Relaxed structures from a DFT study of these cases:
- the Ti-H pair (Ti on Al's site and interstitial H) in Al (Fm-3m); 108-site supercell
- Ti on Al's site in Al (Fm-3m); 108-site supercell
- interstitial H in Al (Fm-3m); 108-site supercell

They can include metastable forms, forms that only their symmetry keeps from distorting, and reference structures, such as a clean host or a free molecule. Many lattices were held, and may come from another functional. Learned potentials proposed many of the starting structures, and made any amorphous part.

A supercell with Ti in place of Al and interstitial H (107 Al, 1 H and 1 Ti atoms), relaxed in r2SCAN:
109
Lattice="0 0 11.9621 11.9621 0 0 0 11.9621 0" pbc="T T T"
Al 0.013 -0.001 0.001
Al 3.982 -0.001 0.001
Al 1.992 1.99 0.001
Al 9.95 1.975 0.002
Al 3.984 3.993 0
Al 7.974 4 0.001
Al 9.965 5.979 0.001
Al 0.006 7.972 0
Al 7.974 7.969 0.001
Ti 7.965 11.953 0.009
H 6.924 10.912 1.05
Al 1.997 0.002 1.99
Al 9.966 0.001 1.985
Al 5.926 0.107 2.049
Al 3.966 2.016 1.991
Al 7.976 1.992 1.985
Al 11.961 1.987 1.986
Al 1.989 3.999 1.996
Al 5.99 3.992 1.985
Al 9.962 3.986 1.986
Al 0.011 5.976 1.996
Al 3.988 5.986 1.997
Al 7.977 5.984 1.99
Al 1.998 7.975 1.997
Al 6.003 7.997 1.971
Al 9.991 7.953 1.991
Al 8.082 9.913 2.049
Al 0.004 9.978 1.985
Al 4.01 9.991 1.971
Al 0.006 0 3.99
Al 3.963 0.009 4.011
Al 7.974 -0.001 3.993
Al 1.985 2.004 3.996
Al 5.984 2.016 4.009
Al 9.96 1.985 3.986
Al 0.003 3.99 3.989
Al 3.98 4 3.995
Al 7.975 3.993 3.99
Al 1.994 5.982 3.989
Al 5.978 5.986 3.987
Al 9.979 5.973 3.996
Al 0.013 7.967 3.995
Al 3.995 7.982 3.98
Al 7.984 7.951 4.011
Al 1.998 9.966 3.987
Al 6.003 9.991 3.965
Al 9.991 9.972 4.009
Al 1.987 0.003 5.988
Al 5.985 0.002 5.978
Al 9.965 -0.001 5.983
Al 0 1.996 5.984
Al 3.979 2.004 5.99
Al 7.974 1.99 5.983
Al 1.992 3.991 5.983
Al 5.978 3.999 5.986
Al 9.97 3.988 5.984
Al 0.003 5.979 5.983
Al 3.986 5.982 5.98
Al 7.977 5.974 5.988
Al 1.994 7.973 5.98
Al 5.978 7.975 5.977
Al 9.979 7.966 5.99
Al 0.011 9.966 5.986
Al 3.988 9.966 5.977
Al 7.977 9.972 5.978
Al 3.984 0 7.969
Al 7.974 -0.001 7.962
Al 11.96 0.002 7.977
Al 1.991 1.996 7.974
Al 5.989 1.987 7.976
Al 9.959 1.984 7.982
Al 0.004 3.991 7.971
Al 3.986 3.99 7.972
Al 7.976 3.985 7.977
Al 1.992 5.979 7.971
Al 5.978 5.976 7.964
Al 9.97 5.978 7.974
Al 0.003 7.973 7.972
Al 3.98 7.967 7.962
Al 7.975 7.972 7.969
Al 1.989 9.966 7.964
Al 5.99 9.978 7.97
Al 9.962 9.976 7.976
Al 5.984 7.953 9.946
Al 3.966 9.972 9.946
Al 1.992 -0.001 9.972
Al 5.99 0.001 9.971
Al 3.989 1.985 9.977
Al 7.973 1.975 9.987
Al 11.955 1.984 9.978
Al 1.991 3.988 9.967
Al 5.989 3.986 9.975
Al 9.959 3.981 9.978
Al 0 5.978 9.967
Al 3.979 5.973 9.958
Al 7.974 5.979 9.972
Al 1.985 7.966 9.958
Al 9.96 7.976 9.977
Al 7.976 9.977 9.971
Al 11.961 9.976 9.975
Al 9.95 11.96 9.987
Al 5.926 9.913 11.855
Al 5.99 1.992 11.961
Al 11.96 3.985 11.961
Al 1.987 5.974 11.96
Al 5.985 5.984 11.96
Al 3.963 7.951 11.953
Al 1.997 9.972 11.96
Al 9.966 9.977 11.961

A supercell with Ti in place of Al and interstitial H (107 Al, 1 H and 1 Ti atoms), relaxed in r2SCAN:
109
Lattice="0 0 11.9621 11.9621 0 0 0 11.9621 0" pbc="T T T"
Al 1.995 1.99 -0.001
Al 5.975 1.98 0.024
Al 9.948 1.973 0
Al 3.982 3.991 0.001
Al 7.971 4.015 0.015
Al 5.979 5.985 0.003
Al 9.965 5.983 -0.001
Al 0.004 7.969 0.001
Al 7.974 7.966 -0.001
Al 1.997 9.967 0.003
Al 5.99 9.977 0.001
Al 9.955 9.963 0.024
Al 0.028 11.959 0.015
Al 3.978 11.961 -0.001
Ti 7.967 11.955 0.018
Al 9.956 0.001 1.985
Al 3.986 1.986 1.989
Al 7.975 1.981 1.985
Al 11.96 1.985 1.984
Al 1.996 3.99 1.995
Al 5.985 3.987 1.991
Al 9.96 3.985 1.984
Al 0.002 5.983 1.995
Al 3.982 5.984 1.998
Al 7.973 5.983 1.993
Al 1.996 7.969 1.998
Al 5.988 7.974 1.986
Al 9.961 7.973 1.989
Al 0 9.973 1.991
Al 3.986 9.975 1.986
Al 7.971 9.976 1.991
Al 1.996 11.961 1.993
Al 5.988 11.958 1.991
Al 0 0 3.988
Al 3.978 -0.001 3.985
Al 7.974 -0.001 3.999
Al 2 1.998 3.984
Al 5.991 1.985 3.99
Al 9.961 1.986 3.986
Al 0.01 3.997 3.977
Al 3.986 3.988 3.988
Al 7.975 3.987 3.988
Al 1.997 5.984 3.984
Al 5.979 5.98 3.99
Al 9.972 5.988 3.984
Al 0.001 7.973 3.988
Al 3.982 7.97 3.986
Al 7.974 7.965 3.985
Al 1.992 9.967 3.99
Al 5.98 9.967 3.98
Al 9.96 9.978 3.99
Al 1.992 0.002 5.983
Al 9.961 0.007 5.985
Al 0.033 2.007 5.954
Al 3.987 1.996 5.983
Al 7.981 1.987 5.985
Al 2.005 3.997 5.974
Al 5.983 3.987 5.984
Al 9.981 4.02 5.954
Al 0.009 5.993 5.974
Al 3.987 5.982 5.98
Al 7.976 5.979 5.983
Al 1.994 7.975 5.98
Al 5.974 7.962 5.978
Al 9.971 7.974 5.983
Al 7.968 9.946 5.961
Al -0.001 9.971 5.984
Al 3.975 9.961 5.978
Al 5.959 11.956 5.961
Al 10.052 2.078 7.899
Al 7.902 11.89 7.891
Al 3.988 0.001 7.976
Al 11.957 0.009 7.979
Al 1.996 1.999 7.972
Al 5.995 1.982 7.982
Al 0.03 4.018 7.966
Al 3.99 3.989 7.975
Al 7.983 3.983 7.979
Al 2.001 5.988 7.972
Al 5.981 5.978 7.975
Al 9.974 5.984 7.972
Al 0.001 7.977 7.975
Al 3.98 7.968 7.972
Al 7.976 7.975 7.976
Al 1.991 9.968 7.975
Al 5.965 9.953 7.973
Al 9.957 9.982 7.982
H 8.988 1.013 8.876
Al 1.994 0.001 9.971
Al 6.001 0.001 9.979
Al 3.993 1.985 9.977
Al 11.955 1.981 9.971
Al 1.995 3.988 9.966
Al 5.978 3.994 9.982
Al 9.956 3.98 9.971
Al 0.001 5.982 9.966
Al 3.983 5.983 9.967
Al 7.975 5.982 9.971
Al 1.995 7.97 9.967
Al 5.989 7.975 9.977
Al 9.959 7.98 9.977
Al 0.007 9.966 9.982
Al 3.988 9.977 9.977
Al 7.976 9.988 9.979
Al 7.926 2.015 10.051
Al 9.99 11.913 10.051
Al 11.958 3.983 11.955
Al 1.993 5.981 11.96
Al 3.986 7.973 11.96

A supercell with Ti in place of Al and interstitial H (107 Al, 1 H and 1 Ti atoms), relaxed in r2SCAN:
109
Lattice="0 0 11.9621 11.9621 0 0 0 11.9621 0" pbc="T T T"
Al 0.01 0 -0.001
Ti 7.987 0.006 0.013
Al 6.001 2.006 0.025
Al 9.966 1.987 0.007
Al 7.98 4.003 0.006
Al 1.989 5.973 0.005
Al 5.984 5.982 0
Al 3.98 7.949 0.024
Al 11.955 7.97 0.004
Al 1.97 9.966 0.025
Al 5.99 9.986 -0.001
Al 9.957 9.979 0
Al 1.995 0 1.99
Al 5.994 0 1.984
Al 9.96 0.001 1.985
Al 0 1.986 1.986
Al 3.99 1.986 1.986
Al 7.982 1.987 1.991
Al 1.995 3.99 1.996
Al 5.99 3.99 1.991
Al 9.965 3.989 1.99
Al 0.001 5.979 1.998
Al 3.984 5.976 2.002
Al 7.973 5.981 1.99
Al 1.989 7.967 2.005
Al 5.989 7.979 1.986
Al 9.962 7.978 1.987
Al 3.991 9.977 1.986
Al 7.975 9.979 1.983
Al 11.955 9.975 1.992
Al 3.987 -0.001 3.989
Al 7.974 0 3.997
Al 11.957 0 3.982
Al 1.99 2 3.983
Al 5.989 1.985 3.986
Al 9.961 1.986 3.987
Al 0 3.991 3.987
Al 3.985 3.994 3.985
Al 7.973 3.987 3.987
Al 1.995 5.981 3.988
Al 5.979 5.976 3.986
Al 9.973 5.979 3.988
Al 0.002 7.975 3.99
Al 3.987 7.974 3.99
Al 7.979 7.97 3.98
Al 1.995 9.966 3.991
Al 5.989 9.976 3.987
Al 9.966 9.975 3.98
Al 1.971 0.005 5.958
Al 9.965 0 5.982
Al 3.979 2.018 5.959
Al 7.97 1.987 5.984
Al 11.958 2 5.977
Al 1.989 3.995 5.977
Al 5.978 3.99 5.983
Al 9.971 3.99 5.982
Al 0.001 5.981 5.983
Al 3.986 5.982 5.982
Al 7.98 5.973 5.976
Al 5.984 7.95 5.958
Al 1.998 7.976 5.985
Al 9.98 7.967 5.977
Al 0.004 9.966 5.982
Al 3.989 9.967 5.985
Al 7.999 9.966 5.958
Al 5.98 11.958 5.986
Al 3.914 0.063 7.901
Al 6.061 9.904 7.904
Al 0.001 -0.001 7.974
Al 1.972 2.018 7.966
Al 5.984 1.981 7.98
Al 9.961 1.986 7.977
Al 3.987 3.988 7.974
Al 7.973 3.988 7.973
Al 11.96 3.994 7.972
Al 1.995 5.982 7.974
Al 5.979 5.981 7.973
Al 9.977 5.976 7.971
Al 7.999 7.949 7.967
Al 0.003 7.974 7.975
Al 3.99 7.978 7.978
Al 1.998 9.967 7.976
Al 9.961 9.977 7.978
Al 7.972 11.958 7.966
H 5.02 10.96 9.007
Al 9.959 0 9.981
Al 6.052 0.091 10.039
Al 3.993 1.981 9.972
Al 8 2.006 9.988
Al 11.961 1.985 9.976
Al 1.995 3.99 9.966
Al 5.989 3.984 9.977
Al 9.966 3.99 9.977
Al 3.986 5.981 9.966
Al 7.975 5.982 9.971
Al 11.961 5.976 9.967
Al 1.971 7.95 9.971
Al 5.985 7.984 9.973
Al 9.96 7.979 9.977
Al 3.916 9.904 10.048
Al -0.001 9.976 9.976
Al 7.974 9.986 9.978
Al 1.999 11.958 9.967
Al 1.997 1.987 11.958
Al 0 3.987 11.96
Al 3.986 3.988 11.961
Al 9.965 5.981 11.96
Al 7.971 7.969 11.959
Al 3.979 11.958 11.959

A supercell with Ti in place of Al and interstitial H (107 Al, 1 H and 1 Ti atoms), relaxed in r2SCAN:
109
Lattice="0 0 11.9621 11.9621 0 0 0 11.9621 0" pbc="T T T"
Al 0.02 0 0.004
Al 3.967 0 0.004
Al 1.994 1.99 0
Al 5.989 1.986 0.001
Al 9.96 1.986 0.001
Al 0.003 3.991 0.001
Al 3.984 3.991 0.001
Al 7.975 4.008 0.004
Al 1.994 5.981 0.001
Al 5.985 5.981 0
Al 9.964 5.981 0
Al 0.003 7.971 0.001
Al 3.984 7.971 0.001
Al 7.975 7.954 0.004
Al 1.994 9.972 0
Al 5.989 9.976 0.001
Al 9.96 9.976 0.001
Al 1.994 0 1.995
Al 5.986 0 1.982
Al 9.964 0 1.982
Al 0.002 1.989 1.987
Al 3.986 1.989 1.987
Al 7.975 1.989 1.982
Al 1.994 3.991 1.998
Al 5.986 3.989 1.987
Al 9.964 3.989 1.987
Al 0.004 5.981 1.998
Al 3.983 5.981 1.998
Al 7.975 5.981 1.995
Al 1.994 7.971 1.998
Al 5.986 7.973 1.987
Al 9.964 7.973 1.987
Al 0.002 9.973 1.987
Al 3.986 9.973 1.987
Al 7.975 9.973 1.982
Al 0.009 0 3.989
Al 3.978 0 3.989
Al 7.975 0 3.987
Al 1.994 2.001 3.995
Al 5.988 1.987 3.984
Al 9.962 1.987 3.984
Al 0.002 3.989 3.99
Al 3.986 3.989 3.99
Al 7.975 3.996 3.989
Al 1.994 5.981 3.99
Al 5.973 5.981 3.995
Al 9.976 5.981 3.995
Al 0.002 7.973 3.99
Al 3.986 7.973 3.99
Al 7.975 7.966 3.989
Al 1.994 9.961 3.995
Al 5.988 9.975 3.984
Al 9.962 9.975 3.984
Al 1.994 0 5.979
Al 5.975 0 5.972
Al 9.975 0 5.972
Al 0.005 2 5.98
Al 3.983 2 5.98
Al 7.975 2 5.972
Al 1.994 3.991 5.981
Al 5.975 3.992 5.98
Al 9.975 3.992 5.98
Al 0.004 5.981 5.981
Al 3.984 5.981 5.981
Al 7.975 5.981 5.979
Al 1.994 7.971 5.981
Al 5.975 7.97 5.98
Al 9.975 7.97 5.98
Al 0.005 9.962 5.98
Al 3.983 9.962 5.98
Al 7.975 9.962 5.972
Al 7.975 0 7.89
Al 0.011 0 7.968
Al 3.976 0 7.968
Al 1.994 1.997 7.975
Al 5.997 1.978 7.989
Al 9.952 1.978 7.989
Al 0 3.987 7.972
Al 3.987 3.987 7.972
Al 7.975 3.999 7.968
Al 1.994 5.981 7.97
Al 5.978 5.981 7.975
Al 9.972 5.981 7.975
Al 0 7.975 7.972
Al 3.987 7.975 7.972
Al 7.975 7.963 7.968
Al 1.994 9.965 7.975
Al 5.997 9.984 7.989
Al 9.952 9.984 7.989
Al 1.994 0 9.973
Al 5.95 0 9.986
Al 9.999 0 9.986
Al 0.003 1.988 9.978
Al 3.985 1.988 9.978
Al 7.975 2.024 9.986
Al 1.994 3.993 9.965
Al 5.986 3.99 9.978
Al 9.963 3.99 9.978
Al 0.005 5.981 9.965
Al 3.982 5.981 9.965
Al 7.975 5.981 9.973
Al 1.994 7.97 9.965
Al 5.986 7.972 9.978
Al 9.963 7.972 9.978
Al 7.975 9.938 9.986
Al 0.003 9.974 9.978
Al 3.985 9.974 9.978
H 7.975 0 10.165
Ti 7.975 0 11.957
